Relaxed crystal structures

CaTaS3 (Cmcm), relaxed in r2SCAN:
{"group": "Cmcm", "cell": {"a": 3.331, "b": 12.438, "c": 10.188}, "sites": [["Ca", "4b", 0, 0.5, 0], ["Ta", "4c", 0, 0.2695, 0.25], ["S", "4c", 0, 0.6183, 0.25], ["S", "8f", 0, 0.8459, 0.0962]]}

PdTa2S6 (C2/m), relaxed in r2SCAN:
{"group": "C2/m", "cell": {"a": 14.074, "b": 3.346, "c": 7.277, "beta": 98.11}, "sites": [["Pd", "2a", 0, 0, 0], ["Ta", "4i", 0.1919, 0.5, 0.2514], ["S", "4i", 0.1634, 0, 0.9883], ["S", "4i", 0.0663, 0, 0.3124], ["S", "4i", 0.3139, 0, 0.3865]]}

PtTa2S6 (C2/m), relaxed in r2SCAN:
{"group": "C2/m", "cell": {"a": 15.922, "b": 3.288, "c": 8.018, "beta": 110.35}, "sites": [["Pt", "2a", 0, 0, 0], ["Ta", "4i", 0.1679, 0.5, 0.2678], ["S", "4i", 0.1505, 0, 1.025], ["S", "4i", 0.0594, 0, 0.3112], ["S", "4i", 0.2916, 0, 0.3867]]}

AgTaS3 (C2/m), relaxed in r2SCAN:
{"group": "C2/m", "cell": {"a": 16.828, "b": 3.389, "c": 7.063, "beta": 99.05}, "sites": [["Ag", "2a", 0, 0, 0], ["Ag", "2c", 0, 0, 0.5], ["Ta", "4i", 0.2039, 0.5, 0.2367], ["S", "4i", 0.1776, 0, 0.966], ["S", "4i", 0.0951, 0, 0.2872], ["S", "4i", 0.3035, 0, 0.3913]]}

NaTaS3 (C2/m), relaxed in r2SCAN:
{"group": "C2/m", "cell": {"a": 15.601, "b": 3.395, "c": 7.167, "beta": 98.51}, "sites": [["Na", "2b", 0, 0.5, 0], ["Na", "2d", 0, 0.5, 0.5], ["Ta", "4i", 0.2011, 0.5, 0.2382], ["S", "4i", 0.1731, 0, 0.969], ["S", "4i", 0.0842, 0, 0.2836], ["S", "4i", 0.3085, 0, 0.3905]]}

LiTaS3 (C2/m), relaxed in r2SCAN:
{"group": "C2/m", "cell": {"a": 14.593, "b": 3.384, "c": 7.166, "beta": 95.95}, "sites": [["Li", "2a", 0, 0, 0], ["Li", "2d", 0, 0.5, 0.5], ["Ta", "4i", 0.1977, 0.5, 0.2436], ["S", "4i", 0.1688, 0, 0.9777], ["S", "4i", 0.0747, 0, 0.3043], ["S", "4i", 0.3126, 0, 0.3844]]}

PdTa2S6 (C2/m), relaxed in PBEsol:
{"group": "C2/m", "cell": {"a": 12.09, "b": 3.237, "c": 10.001, "beta": 117.05}, "sites": [["Pd", "2a", 0, 0, 0], ["Ta", "4i", 0.1821, 0.5, 0.2916], ["S", "4i", 0.2159, 0, 0.128], ["S", "4i", 0.0123, 0, 0.2395], ["S", "4i", 0.3376, 0, 0.4616]]}

PdTa2S6 (C2/m), relaxed in PBEsol:
{"group": "C2/m", "cell": {"a": 13.821, "b": 3.302, "c": 7.166, "beta": 97.27}, "sites": [["Pd", "2a", 0, 0, 0], ["Ta", "4i", 0.1932, 0.5, 0.2496], ["S", "4i", 0.1647, 0, 0.9837], ["S", "4i", 0.0658, 0, 0.3145], ["S", "4i", 0.3171, 0, 0.3878]]}
